Relaxed structures: I4/mmm NbPd3(001) on I41/amd TiO2(112)

2 cells of NbPd3(001) on 1 of TiO2(112), with [1-10] along [1-10]; the film is strained by −0.9% and −2.9% in the plane and +2.0% along its normal. The learned potential PET-MAD placed the film on the substrate, for up to three pairs of terminations. DFT then relaxed up to 6 Å on each side of the interface, with the rest of the substrate held and the rest of the film rigid, and the same atoms of each slab alone.

The interface (6 Nb, 32 O, 18 Pd and 16 Ti atoms), relaxed in r2SCAN+rVV10:
72
Lattice="5.3533 0 0 0 5.4594 0 0 0 43.2" pbc="T T F"
O 5.276 2.22 6.697
O 4.09 4.95 6.699
Ti 4.228 1.005 7.684
Ti 5.136 3.733 7.684
O 0.067 0.151 8.678
O 3.947 2.88 8.679
O 2.679 0.786 8.939
O 1.334 3.515 8.941
Ti 2.595 2.453 9.966
Ti 1.419 5.182 9.963
O 1.326 1.464 10.932
O 2.688 4.193 10.933
O 3.99 2.121 11.317
O 0.023 4.851 11.315
Ti 0 1.102 12.278
Ti 4.015 3.832 12.278
O 4.015 0.102 13.251
O 0 2.831 13.251
O 1.338 0.79 13.638
O 2.677 3.52 13.638
Ti 1.338 2.519 14.611
Ti 2.677 5.249 14.611
O 2.677 1.519 15.584
O 1.338 4.249 15.584
O 0 2.208 15.971
O 4.015 4.937 15.971
Ti 4.015 1.207 16.944
Ti 0 3.937 16.944
O 0 0.207 17.916
O 4.015 2.937 17.916
O 2.677 0.895 18.304
O 1.338 3.625 18.304
Ti 2.677 2.625 19.276
Ti 1.338 5.354 19.276
O 1.33 1.626 20.243
O 2.685 4.355 20.243
O 4.001 2.302 20.641
O 0.013 5.032 20.641
Ti 5.331 1.329 21.598
Ti 4.036 4.059 21.599
O 4.07 0.287 22.609
O 5.296 3.017 22.609
O 1.339 1.08 22.951
O 2.674 3.81 22.951
Ti 2.626 0.064 23.876
Ti 1.387 2.793 23.876
O 3.063 1.865 24.538
O 0.95 4.595 24.538
Nb 3.35 1.949 26.436
Nb 0.66 4.679 26.436
Pd 0.64 2.016 26.474
Pd 3.37 4.746 26.474
Pd 2 0.634 28.506
Pd 4.686 0.64 28.526
Pd 2.01 3.364 28.506
Pd 4.677 3.37 28.526
Nb 0.669 1.99 30.522
Nb 3.34 4.72 30.522
Pd 3.341 1.988 30.554
Pd 0.668 4.718 30.554
Pd 2.005 0.618 32.566
Pd 4.682 0.619 32.565
Pd 2.005 3.348 32.565
Pd 4.681 3.348 32.566
Pd 0.665 1.985 34.606
Nb 3.345 1.985 34.614
Nb 0.668 4.715 34.614
Pd 3.342 4.715 34.606
Pd 2.006 0.621 36.515
Pd 4.682 0.621 36.516
Pd 2.006 3.35 36.516
Pd 4.683 3.35 36.515

The strained slab of I4/mmm NbPd3(001) alone (6 Nb and 18 Pd atoms), relaxed in r2SCAN+rVV10:
24
Lattice="5.3533 0 0 0 5.4594 0 0 0 23.04" pbc="T T F"
Pd 0.661 2.012 6.479
Nb 3.341 2.01 6.53
Nb 0.664 4.739 6.53
Pd 3.338 4.742 6.479
Pd 2.001 0.646 8.516
Pd 4.678 0.646 8.516
Pd 2.001 3.376 8.516
Pd 4.678 3.376 8.516
Nb 0.663 2.011 10.576
Pd 3.339 2.011 10.566
Pd 0.663 4.74 10.566
Nb 3.34 4.74 10.576
Pd 2.001 0.645 12.589
Pd 4.678 0.646 12.588
Pd 2.001 3.375 12.588
Pd 4.678 3.375 12.589
Pd 0.662 2.012 14.629
Nb 3.341 2.012 14.637
Nb 0.664 4.742 14.637
Pd 3.338 4.742 14.629
Pd 2.003 0.648 16.538
Pd 4.679 0.647 16.539
Pd 2.002 3.377 16.539
Pd 4.679 3.377 16.538
